Relaxed structures from a DFT study of F on O's site in amorphous In-Ga-Zn oxide (In:Ga:Zn = 2:1:3)

They can include metastable forms and reference structures, such as a clean host or a free molecule. Learned potentials proposed many of the starting structures, and made any amorphous part.

A periodic cell (FGa12In24O89Zn36, charge +1), relaxed in r2SCAN:
162
Lattice="12.5601 0 0 0 12.5601 0 0 0 12.5601" pbc="T T T"
O 3.14 0.549 0.144
O 12.546 1.387 0.202
Zn 2.893 8.219 0.346
O 5.568 2.242 0.422
In 8.616 2.65 0.359
Zn 10.758 5.106 0.439
In 9.195 9.742 0.434
O 0.968 11.036 0.362
O 8.845 4.894 0.518
Ga 6.045 0.485 0.707
In 3.501 2.581 1.029
O 7.797 0.738 1.056
Zn 12.318 7.867 1.081
O 10.268 11.651 1.087
O 7.097 9.941 1.181
In 3.159 11.218 1.238
O 10.267 1.748 1.362
O 1.389 3.274 1.415
O 6.696 6.529 1.388
O 3.682 4.895 1.465
O 11.928 6.02 1.582
In 1.587 5.42 1.744
O 1.699 7.577 1.723
Zn 12.156 11.188 1.805
O 5.168 11.929 1.868
Ga 9.136 0.239 2.212
In 12.361 2.113 2.25
Ga 7.76 5.184 2.217
Zn 7.404 8.167 2.225
Zn 4.997 5.964 2.347
O 9.306 8.762 2.266
O 7.943 3.308 2.351
O 12.246 9.317 2.452
O 3.382 9.716 2.747
F 2.525 12.523 2.803
Ga 6.407 10.84 2.858
O 12.278 0.14 2.985
O 4.337 2.269 2.977
Zn 10.929 5.68 3.238
O 8.993 6.091 3.196
Zn 6.163 3.031 3.268
O 8.064 11.585 3.325
O 11.376 3.72 3.386
Ga 10.707 8.86 3.427
In 1.565 9.055 3.481
O 6.232 4.968 3.596
Zn 9.471 3.062 3.707
O 6.475 9.153 3.732
Zn 4.245 0.486 3.778
O 9.451 1.084 3.876
O 1.757 4.891 3.872
Zn 2.963 3.296 3.953
O 4.263 6.884 3.967
O 1.276 2.159 4.082
Zn 4.549 8.851 4.082
O 11.133 7.306 4.301
Zn 10.836 12.368 4.286
O 5.593 11.858 4.417
O 10.603 10.406 4.463
In 1.219 0.095 4.637
Zn 8.707 10.25 4.726
O 1.067 10.611 4.726
Zn 2.578 6.316 4.819
O 7.017 2.412 4.901
In 7.395 0.333 5.11
In 0.253 3.713 5.059
In 8.638 6.393 5.2
O 9.301 4.286 5.322
O 1.673 7.929 5.3
In 5.252 5.575 5.426
O 4.138 3.64 5.534
O 3.133 0.389 5.559
O 8.755 8.5 5.654
Zn 12.375 7.426 5.768
Zn 12.129 10.448 5.944
O 11.948 12.435 5.874
O 4.635 9.356 6.037
O 12.411 5.53 6.22
O 6.774 6.748 6.183
O 7.61 11.012 6.17
Zn 4.774 11.715 6.228
Zn 8.382 2.835 6.279
In 6.725 8.938 6.289
Zn 5.683 2.745 6.359
Zn 3.052 2.153 6.505
O 11.524 2.757 6.462
O 8.816 0.957 6.634
O 5.843 0.907 6.74
O 3.449 6.253 6.741
Zn 10.701 1.031 6.761
O 1.527 3.37 6.864
O 11.66 8.838 6.929
In 10.62 4.551 7.09
O 9.419 6.283 7.237
In 3.025 8.43 7.17
Zn 9.838 8.249 7.297
O 5.979 4.44 7.479
In 1.398 5.322 7.721
O 1.816 10.078 7.712
Zn 8.311 11.877 7.757
O 8.781 3.586 8.058
Zn 4.309 4.968 8.149
O 4.628 11.569 8.217
In 2.472 11.998 8.248
O 3.067 1.465 8.272
In 0.291 2.329 8.317
O 7.12 9.347 8.31
O 0.499 0.177 8.375
In 7.759 5.454 8.35
Zn 0.352 9.002 8.434
O 1.353 7.268 8.543
O 10.131 11.408 8.457
Zn 5.66 0.738 8.63
O 10.824 1.533 8.839
O 12.025 4.388 8.771
Zn 5.424 10.012 8.954
O 3.92 8.695 9.113
O 7.572 0.392 9.222
O 2.812 4.69 9.203
O 9.48 8.448 9.239
Ga 11.505 12.403 9.262
In 8.882 2.065 9.539
O 6.764 6.742 9.7
Ga 10.094 10.111 9.728
Zn 3.077 2.718 9.773
Ga 7.658 8.473 9.939
O 11.921 9.815 9.853
O 5.001 1.85 10.122
O 9.205 5.467 10.111
Ga 10.996 4.977 10.204
O 1.131 2.1 10.285
Zn 4.973 7.498 10.303
O 2.701 11.714 10.373
Zn 3.013 9.753 10.524
In 1.426 6.802 10.614
O 11.816 6.565 10.688
O 6.081 9.152 10.702
Zn 4.265 0.222 11.03
O 7.691 3.032 11.045
Zn 10.279 7.588 10.963
Zn 7.908 12.23 11.024
O 8.898 10.551 11.062
O 11.818 12.041 11.075
Ga 5.848 3.021 11.286
O 9.402 1.037 11.379
O 1.462 8.793 11.356
O 5.704 4.84 11.485
O 3.534 6.991 11.461
In 1.293 0.268 11.556
In 7.589 5.851 11.635
Ga 0.018 9.979 11.599
O 3.158 3.305 11.67
O 11.281 3.852 11.656
O 8.484 7.851 11.683
O 6.009 12.054 11.68
In 0.821 3.404 11.873
Zn 3.774 5.149 11.999
O 1.397 5.405 12.133
Zn 5.829 10.084 12.328
Ga 10.859 0.572 12.421
O 11.21 8.944 12.389
O 3.872 9.836 12.392

A periodic cell (FGa12In24O89Zn36, charge +1), relaxed in HSE06:
162
Lattice="12.5601 0 0 0 12.5601 0 0 0 12.5601" pbc="T T T"
O 3.132 0.543 0.156
O 12.55 1.382 0.209
Zn 2.89 8.211 0.349
O 5.551 2.225 0.421
In 8.624 2.66 0.364
Zn 10.771 5.106 0.424
In 9.208 9.766 0.444
O 0.969 11.037 0.354
O 8.85 4.9 0.514
Ga 6.055 0.481 0.705
In 3.498 2.582 1.027
O 7.798 0.761 1.062
Zn 12.321 7.866 1.097
O 10.27 11.669 1.094
O 7.118 9.961 1.169
In 3.173 11.213 1.238
O 10.273 1.768 1.346
O 1.386 3.271 1.415
O 6.706 6.535 1.401
O 3.67 4.895 1.458
O 11.929 6.015 1.583
In 1.585 5.415 1.74
O 1.698 7.566 1.73
Zn 12.167 11.202 1.801
O 5.178 11.924 1.86
Ga 9.137 0.258 2.208
Ga 7.771 5.195 2.217
Zn 7.404 8.19 2.211
In 12.364 2.12 2.253
O 7.952 3.324 2.342
Zn 5 5.954 2.336
O 9.316 8.768 2.257
O 12.252 9.33 2.453
O 3.361 9.716 2.744
F 2.527 12.511 2.799
Ga 6.415 10.858 2.857
O 12.29 0.156 2.98
O 4.33 2.284 2.969
Zn 10.938 5.689 3.243
O 8.996 6.078 3.222
Zn 6.176 3.03 3.262
O 8.06 11.609 3.334
O 11.392 3.718 3.395
Ga 10.712 8.867 3.422
In 1.556 9.067 3.484
O 6.224 4.959 3.586
Zn 9.484 3.068 3.701
O 6.464 9.175 3.709
Zn 4.232 0.501 3.775
O 9.478 1.092 3.854
O 1.745 4.894 3.87
O 4.252 6.876 3.95
Zn 2.958 3.305 3.956
O 1.273 2.163 4.101
Zn 4.548 8.845 4.073
O 11.165 7.322 4.282
Zn 10.847 12.366 4.276
O 5.591 11.883 4.416
O 10.589 10.406 4.458
In 1.215 0.099 4.636
Zn 8.698 10.246 4.732
O 1.057 10.623 4.717
Zn 2.566 6.327 4.811
O 7.025 2.396 4.894
In 7.386 0.326 5.114
In 0.254 3.71 5.072
In 8.607 6.377 5.21
O 9.302 4.284 5.332
O 1.672 7.946 5.291
In 5.239 5.584 5.393
O 3.124 0.406 5.542
O 4.129 3.656 5.551
O 8.747 8.485 5.651
Zn 12.38 7.421 5.767
Zn 12.117 10.446 5.932
O 11.952 12.439 5.865
O 4.637 9.321 6.031
O 6.743 6.767 6.105
O 12.417 5.524 6.232
O 7.601 11.006 6.174
Zn 4.766 11.779 6.233
Zn 5.691 2.764 6.338
Zn 8.4 2.817 6.274
In 6.719 8.928 6.279
Zn 3.028 2.148 6.522
O 11.519 2.772 6.47
O 8.836 0.936 6.595
O 5.851 0.93 6.749
O 3.432 6.27 6.732
Zn 10.721 1.038 6.766
O 1.506 3.362 6.889
O 11.657 8.833 6.93
In 10.615 4.555 7.087
O 9.385 6.261 7.244
In 3.035 8.441 7.165
Zn 9.83 8.235 7.295
O 6.006 4.456 7.464
In 1.392 5.315 7.74
O 1.826 10.071 7.731
Zn 8.335 11.895 7.743
O 8.787 3.556 8.065
Zn 4.31 4.981 8.09
O 4.621 11.565 8.213
O 3.085 1.439 8.277
In 0.273 2.338 8.336
O 7.101 9.294 8.293
In 2.465 11.992 8.28
O 0.499 0.191 8.374
In 7.768 5.406 8.386
Zn 0.351 8.993 8.434
O 10.141 11.413 8.475
Zn 5.656 0.738 8.635
O 1.33 7.239 8.581
O 10.824 1.531 8.843
O 12.004 4.394 8.77
Zn 5.421 9.994 8.927
O 3.91 8.695 9.111
O 7.583 0.397 9.214
O 2.834 4.663 9.166
O 9.474 8.46 9.24
Ga 11.513 12.41 9.269
In 8.887 2.057 9.552
O 6.762 6.714 9.7
Ga 10.094 10.115 9.737
Zn 3.078 2.718 9.766
Ga 7.649 8.44 9.923
O 11.916 9.804 9.866
O 5.003 1.852 10.132
O 9.191 5.425 10.115
Ga 10.988 4.971 10.209
O 1.128 2.1 10.291
Zn 4.964 7.506 10.305
O 2.696 11.714 10.389
Zn 3.007 9.747 10.538
In 1.399 6.806 10.64
O 11.79 6.549 10.731
O 6.087 9.146 10.69
Zn 10.281 7.618 10.971
Zn 7.918 12.229 11.014
Zn 4.261 0.234 11.05
O 7.694 2.998 11.062
O 8.922 10.559 11.082
O 11.831 12.048 11.073
Ga 5.855 3.012 11.299
O 9.414 1.032 11.374
O 1.453 8.788 11.368
O 5.728 4.828 11.508
O 3.523 6.982 11.458
In 1.293 0.268 11.572
In 7.598 5.852 11.639
Ga 0.015 9.98 11.604
O 3.15 3.299 11.677
O 11.298 3.845 11.65
O 8.473 7.837 11.667
O 6.016 12.059 11.68
In 0.828 3.399 11.877
Zn 3.783 5.142 11.996
O 1.389 5.395 12.13
Zn 5.842 10.087 12.312
Ga 10.864 0.581 12.421
O 11.208 8.953 12.399
O 3.877 9.83 12.403

A periodic cell (FGa12In24O89Zn36, charge -1), relaxed in r2SCAN:
162
Lattice="12.5601 0 0 0 12.5601 0 0 0 12.5601" pbc="T T T"
O 3.093 0.504 0.17
O 0.004 1.383 0.191
In 8.764 2.711 0.276
Zn 10.921 5.315 0.277
O 0.857 11.092 0.31
O 5.533 2.227 0.446
O 9.001 4.898 0.432
In 9.175 9.726 0.498
Zn 3.457 8.081 0.648
Ga 6.045 0.478 0.733
O 7.818 0.767 0.967
In 3.467 2.556 1.045
O 6.838 6.389 1.139
Zn 12.5 7.963 1.085
O 7.074 9.999 1.145
O 10.271 11.665 1.075
In 2.958 11.148 1.295
O 10.305 1.731 1.359
O 1.378 3.279 1.443
O 3.695 4.86 1.457
O 12.026 6.097 1.596
O 1.825 7.589 1.674
In 1.63 5.447 1.768
Zn 12.136 11.183 1.824
Zn 6.898 8.185 1.95
O 5.122 11.915 1.874
O 4.834 8.066 2.038
Ga 7.87 5.186 2.118
Ga 9.134 0.291 2.167
In 12.367 2.118 2.26
O 8.02 3.3 2.276
Zn 4.968 6.059 2.298
O 9.266 8.876 2.385
O 12.333 9.335 2.506
F 2.522 0.127 2.813
Ga 6.381 10.869 2.86
O 12.279 0.15 2.996
O 4.359 2.321 2.985
Zn 6.22 3.05 3.137
Zn 10.999 5.685 3.174
O 9.082 6.03 3.154
O 8.034 11.661 3.255
O 11.402 3.722 3.399
O 6.31 4.995 3.439
Ga 10.772 8.86 3.41
In 1.828 9.286 3.395
Zn 9.497 3.1 3.69
Zn 4.256 0.532 3.751
O 6.623 9.227 3.795
O 9.453 1.106 3.865
O 1.748 4.906 3.9
Zn 2.976 3.34 3.953
Zn 4.738 8.513 4.001
O 1.282 2.194 4.129
O 4.299 6.617 4.23
O 11.078 7.289 4.34
Zn 10.809 12.335 4.267
O 5.591 11.901 4.413
Zn 8.63 10.107 4.468
O 10.588 10.401 4.469
In 1.209 0.148 4.661
O 6.96 2.417 4.849
O 1.13 10.675 4.789
Zn 2.562 6.278 4.96
In 7.454 0.334 5.058
In 0.266 3.755 5.086
In 8.791 6.472 5.139
O 1.715 8.006 5.187
O 9.287 4.299 5.314
In 5.497 5.403 5.375
O 3.155 0.435 5.556
O 4.103 3.645 5.579
Zn 12.451 7.454 5.694
O 8.789 8.527 5.685
O 4.667 9.215 5.915
Zn 12.135 10.447 5.918
O 11.918 12.453 5.866
O 7.66 11.01 6.086
Zn 8.319 2.874 6.243
O 12.433 5.561 6.248
O 6.901 6.7 6.199
Zn 4.792 11.813 6.207
Zn 5.612 2.656 6.314
In 6.768 8.964 6.276
Zn 2.987 2.162 6.54
O 11.511 2.78 6.457
O 8.785 1.006 6.629
Zn 10.665 1.057 6.709
O 5.918 0.881 6.778
O 1.493 3.371 6.935
O 3.18 6.294 6.907
O 11.711 8.832 6.912
In 10.61 4.567 7.081
In 3.034 8.478 7.086
O 9.48 6.313 7.23
Zn 9.896 8.274 7.298
O 5.96 4.433 7.396
O 1.787 10.049 7.715
Zn 8.247 11.881 7.708
In 1.359 5.348 7.841
O 8.741 3.607 8.025
Zn 4.255 4.968 8.027
O 4.606 11.521 8.147
In 2.462 11.967 8.25
O 3.156 1.409 8.277
In 0.226 2.338 8.329
In 7.738 5.518 8.259
O 7.087 9.382 8.31
O 0.494 0.173 8.354
O 10.067 11.416 8.428
Zn 0.34 8.97 8.485
Zn 5.598 0.715 8.656
O 10.794 1.518 8.797
O 11.951 4.402 8.804
O 1.093 7.185 8.787
Zn 5.361 9.98 8.957
O 3.858 8.671 9.092
O 7.549 0.367 9.226
O 2.861 4.611 9.204
O 9.435 8.449 9.235
Ga 11.477 12.377 9.201
In 8.84 2.053 9.478
O 6.719 6.747 9.66
Ga 9.988 10.14 9.717
Zn 3.082 2.692 9.767
O 11.807 9.825 9.822
Ga 7.598 8.464 9.935
O 9.124 5.455 10.057
O 4.989 1.811 10.163
Ga 10.884 4.915 10.229
O 1.115 2.09 10.253
Zn 4.916 7.46 10.266
O 2.704 11.695 10.359
Zn 2.972 9.694 10.6
O 6.016 9.146 10.698
In 1.357 6.866 10.814
O 7.687 3 11.027
Zn 10.234 7.654 10.984
O 11.803 12.06 11.018
Zn 4.236 0.197 11.094
O 11.636 6.423 11.068
O 8.886 10.586 11.115
Zn 7.916 12.277 11.067
O 9.447 1.071 11.343
Ga 5.854 2.987 11.305
O 1.341 8.875 11.284
O 5.672 4.801 11.412
In 1.289 0.263 11.517
O 3.533 6.993 11.508
In 7.57 5.841 11.636
Ga 12.479 10.034 11.562
O 3.104 3.25 11.683
O 11.243 3.761 11.652
O 8.426 7.888 11.658
O 6.006 12.075 11.687
In 0.795 3.363 11.881
Zn 3.754 5.104 11.968
O 1.402 5.345 12.153
Zn 5.768 10.135 12.308
Ga 10.883 0.56 12.399
O 11.191 8.958 12.431
O 3.833 9.888 12.402

A periodic cell (FGa12In24O89Zn36, charge -1), relaxed in HSE06:
162
Lattice="12.5601 0 0 0 12.5601 0 0 0 12.5601" pbc="T T T"
O 3.082 0.497 0.184
O 0.006 1.383 0.198
In 8.765 2.71 0.28
Zn 10.929 5.311 0.267
O 0.854 11.09 0.301
O 5.516 2.206 0.445
O 9.003 4.886 0.425
In 9.183 9.749 0.507
Ga 6.05 0.468 0.735
Zn 3.452 8.078 0.657
O 7.817 0.775 0.972
In 3.462 2.557 1.042
O 6.861 6.387 1.138
Zn 12.495 7.955 1.105
O 7.083 10.006 1.139
O 10.272 11.681 1.083
In 2.958 11.13 1.3
O 10.308 1.743 1.35
O 1.377 3.272 1.441
O 3.683 4.856 1.449
O 12.026 6.086 1.601
O 1.819 7.571 1.67
In 1.627 5.441 1.763
Zn 12.141 11.192 1.82
Zn 6.899 8.193 1.936
O 5.133 11.91 1.88
O 4.845 8.043 2.035
Ga 7.882 5.184 2.112
Ga 9.135 0.305 2.165
In 12.37 2.123 2.262
O 8.029 3.301 2.269
Zn 4.972 6.044 2.283
O 9.279 8.863 2.36
O 12.324 9.341 2.509
F 2.521 0.12 2.813
Ga 6.392 10.876 2.865
O 12.288 0.164 2.991
O 4.349 2.333 2.978
Zn 6.229 3.038 3.127
Zn 11.004 5.686 3.18
O 9.083 6.006 3.172
O 8.037 11.673 3.261
O 11.416 3.715 3.407
O 6.309 4.979 3.414
Ga 10.762 8.865 3.408
In 1.807 9.314 3.388
Zn 4.25 0.536 3.735
Zn 9.508 3.104 3.686
O 6.623 9.243 3.791
O 9.465 1.109 3.85
O 1.735 4.908 3.897
Zn 2.972 3.348 3.961
Zn 4.766 8.472 4.002
O 1.279 2.198 4.149
O 4.297 6.582 4.225
O 11.077 7.298 4.335
Zn 10.822 12.342 4.261
O 5.598 11.93 4.42
Zn 8.633 10.131 4.504
O 10.585 10.405 4.46
In 1.208 0.155 4.657
O 6.963 2.409 4.846
O 1.13 10.692 4.79
Zn 2.554 6.292 4.949
In 7.451 0.333 5.057
In 0.266 3.755 5.096
In 8.794 6.474 5.142
O 1.712 8.026 5.154
O 9.293 4.299 5.324
In 5.529 5.394 5.334
O 3.151 0.46 5.538
O 4.095 3.659 5.603
Zn 12.455 7.455 5.684
O 8.797 8.524 5.688
O 4.679 9.155 5.912
Zn 12.131 10.452 5.912
O 11.922 12.46 5.857
O 6.899 6.718 6.113
O 7.654 11.013 6.095
Zn 8.338 2.861 6.239
Zn 4.78 11.903 6.218
Zn 5.618 2.675 6.303
O 12.428 5.56 6.252
In 6.771 8.949 6.26
O 11.508 2.796 6.465
O 8.804 0.991 6.593
Zn 2.959 2.164 6.552
Zn 10.686 1.068 6.718
O 5.933 0.914 6.801
O 3.118 6.324 6.909
O 11.717 8.829 6.912
O 1.469 3.374 6.953
In 10.606 4.571 7.079
In 3.041 8.497 7.072
O 9.452 6.296 7.238
Zn 9.898 8.265 7.303
O 5.975 4.47 7.362
O 1.797 10.045 7.729
Zn 8.277 11.906 7.698
Zn 4.23 4.981 7.941
In 1.342 5.35 7.855
O 8.733 3.583 8.031
O 4.598 11.526 8.147
O 3.145 1.393 8.277
In 0.218 2.348 8.347
In 7.746 5.482 8.287
O 7.067 9.326 8.288
In 2.452 11.965 8.281
O 0.489 0.186 8.353
O 10.076 11.423 8.449
Zn 0.341 8.957 8.491
Zn 5.61 0.711 8.673
O 10.793 1.522 8.802
O 11.928 4.404 8.801
O 1.046 7.153 8.832
Zn 5.359 9.964 8.923
O 3.848 8.674 9.088
O 7.567 0.375 9.226
O 2.875 4.595 9.159
O 9.433 8.466 9.238
Ga 11.483 12.389 9.213
In 8.848 2.054 9.495
O 6.717 6.722 9.654
Ga 9.993 10.147 9.732
Zn 3.079 2.697 9.76
O 11.808 9.827 9.833
Ga 7.591 8.434 9.917
O 9.109 5.412 10.062
O 4.982 1.81 10.171
Ga 10.879 4.915 10.233
O 1.112 2.09 10.262
Zn 4.91 7.472 10.263
O 2.692 11.698 10.374
Zn 2.966 9.692 10.612
O 6.023 9.144 10.68
In 1.354 6.863 10.839
O 7.683 2.96 11.042
Zn 10.234 7.68 10.998
O 11.809 12.072 11.02
Zn 4.227 0.206 11.117
O 11.605 6.418 11.086
O 8.907 10.595 11.135
Zn 7.926 12.281 11.067
O 9.458 1.075 11.346
Ga 5.855 2.975 11.317
O 1.336 8.866 11.29
O 5.697 4.786 11.435
In 1.285 0.263 11.535
O 3.529 6.983 11.505
O 11.263 3.761 11.643
In 7.577 5.842 11.645
O 8.413 7.874 11.638
Ga 12.481 10.028 11.567
O 3.1 3.25 11.688
O 6.009 12.078 11.688
In 0.799 3.358 11.885
Zn 3.772 5.098 11.97
O 1.384 5.338 12.153
Zn 5.779 10.135 12.291
Ga 10.887 0.569 12.403
O 11.188 8.966 12.435
O 3.84 9.885 12.409

A periodic cell (Ga12In24O90Zn36), relaxed in r2SCAN:
162
Lattice="12.5601 0 0 0 12.5601 0 0 0 12.5601" pbc="T T T"
O 3.105 0.721 0.051
O 0.045 1.421 0.172
Zn 11.067 5.339 0.249
O 0.922 11.159 0.225
In 8.776 2.777 0.344
O 5.602 2.323 0.423
O 9.129 5.011 0.445
In 9.189 9.766 0.395
Ga 6.134 0.581 0.668
Zn 3.509 8.14 0.77
Zn 12.46 7.98 0.91
In 3.573 2.696 1.049
O 10.248 11.71 1.028
O 7.841 0.933 1.093
O 7.114 10.057 1.122
In 2.944 11.45 1.09
O 6.908 6.399 1.334
O 10.354 1.795 1.351
O 1.454 3.319 1.469
O 3.793 4.984 1.538
O 12.111 6.148 1.583
Zn 12.163 11.283 1.702
In 1.696 5.484 1.831
O 5.222 11.982 1.771
O 1.833 7.703 1.86
Zn 7.061 8.252 2.019
Ga 8.202 5.345 2.109
O 4.881 8.168 2.123
Ga 9.171 0.31 2.188
O 9.238 8.726 2.196
O 12.191 9.426 2.23
In 12.44 2.113 2.259
O 8.078 3.493 2.341
Zn 5.12 6.126 2.453
Ga 6.43 10.897 2.816
O 12.308 0.138 2.974
O 4.463 2.374 2.978
O 2.698 12.112 2.972
Zn 6.325 3.295 3.311
Zn 11.213 5.748 3.273
O 9.316 6.127 3.313
Ga 10.697 8.883 3.253
O 8.059 11.691 3.276
Zn 4.348 0.453 3.375
O 11.49 3.741 3.417
In 1.162 8.718 3.609
Zn 9.587 3.083 3.71
O 6.693 9.275 3.786
O 9.549 1.117 3.851
O 1.764 4.833 3.931
O 6.531 5.205 3.946
Zn 3.002 3.232 3.983
O 11.739 7.541 4.05
O 1.369 2.06 4.148
Zn 4.83 8.51 4.082
O 4.24 6.63 4.24
Zn 10.848 12.296 4.248
O 10.486 10.346 4.397
O 5.551 11.897 4.364
Zn 8.553 10.05 4.552
In 1.323 12.46 4.553
O 0.948 10.407 4.689
O 6.976 2.381 4.877
Zn 2.538 6.181 5.019
In 7.403 0.294 5.059
In 0.308 3.612 5.114
In 8.347 6.197 5.159
O 9.252 4.198 5.322
O 1.685 7.824 5.487
O 4.06 3.55 5.625
O 8.691 8.334 5.609
In 5.231 5.487 5.675
Zn 12.335 7.361 5.911
Zn 11.983 10.376 5.911
O 11.953 12.34 5.853
O 2.867 0.159 6.014
O 4.684 9.176 5.962
O 7.617 10.949 6.111
O 12.386 5.467 6.224
Zn 4.731 11.794 6.154
Zn 5.622 2.652 6.325
Zn 8.319 2.781 6.288
In 6.76 8.941 6.428
O 11.501 2.7 6.463
O 6.725 6.712 6.521
O 8.799 0.921 6.579
Zn 2.972 2.084 6.611
O 5.881 0.842 6.721
Zn 10.684 0.95 6.7
O 3.372 6.182 6.946
O 1.492 3.335 6.992
In 10.564 4.499 7.05
O 11.587 8.792 6.958
O 9.379 6.203 7.173
Zn 9.774 8.129 7.238
In 3.058 8.423 7.178
O 5.895 4.35 7.571
O 1.815 10.025 7.725
Zn 8.184 11.885 7.718
In 1.355 5.313 7.822
O 8.717 3.58 8.057
O 4.632 11.518 8.145
In 2.489 11.992 8.136
Zn 4.275 4.925 8.329
In 7.698 5.5 8.341
O 3.306 1.464 8.389
In 0.166 2.332 8.368
Zn 0.349 8.994 8.444
O 7.131 9.485 8.419
O 10.038 11.416 8.351
O 0.539 0.199 8.472
Zn 5.504 0.785 8.604
O 1.168 7.207 8.697
O 10.782 1.459 8.81
O 11.93 4.403 8.765
Zn 5.358 10.039 9.042
O 7.513 0.439 9.187
O 9.455 8.388 9.206
O 3.873 8.677 9.168
Ga 11.482 12.293 9.182
O 2.746 4.742 9.349
In 8.853 2.066 9.523
Ga 9.991 10.093 9.588
O 6.744 6.805 9.733
O 11.853 10.014 9.695
Zn 3.113 2.768 9.82
Ga 7.615 8.541 10.018
O 9.174 5.513 10.073
O 5.081 1.932 10.172
Ga 10.922 4.928 10.214
O 1.155 2.213 10.254
Zn 4.958 7.508 10.346
O 2.749 11.738 10.336
Zn 2.945 9.747 10.636
In 1.459 6.861 10.743
O 6.003 9.198 10.778
Zn 10.235 7.606 10.925
Zn 7.907 12.234 10.946
Zn 4.276 0.306 11.005
O 11.71 6.442 11.02
O 8.837 10.526 10.972
O 11.78 12.101 11.037
O 7.772 3.16 11.079
Ga 5.929 3.092 11.306
O 1.302 8.875 11.268
In 1.273 0.354 11.367
O 9.385 1.067 11.369
O 5.714 4.906 11.448
Ga 12.479 10.114 11.479
O 11.317 3.787 11.636
O 3.558 7.1 11.607
O 3.16 3.404 11.706
In 7.624 5.87 11.656
O 8.447 7.9 11.687
O 6.032 12.136 11.657
In 0.876 3.444 11.92
Zn 3.826 5.224 12.059
O 1.438 5.458 12.231
O 11.165 9.01 12.254
Ga 10.884 0.642 12.383
Zn 5.735 10.221 12.362
O 3.779 9.959 12.507
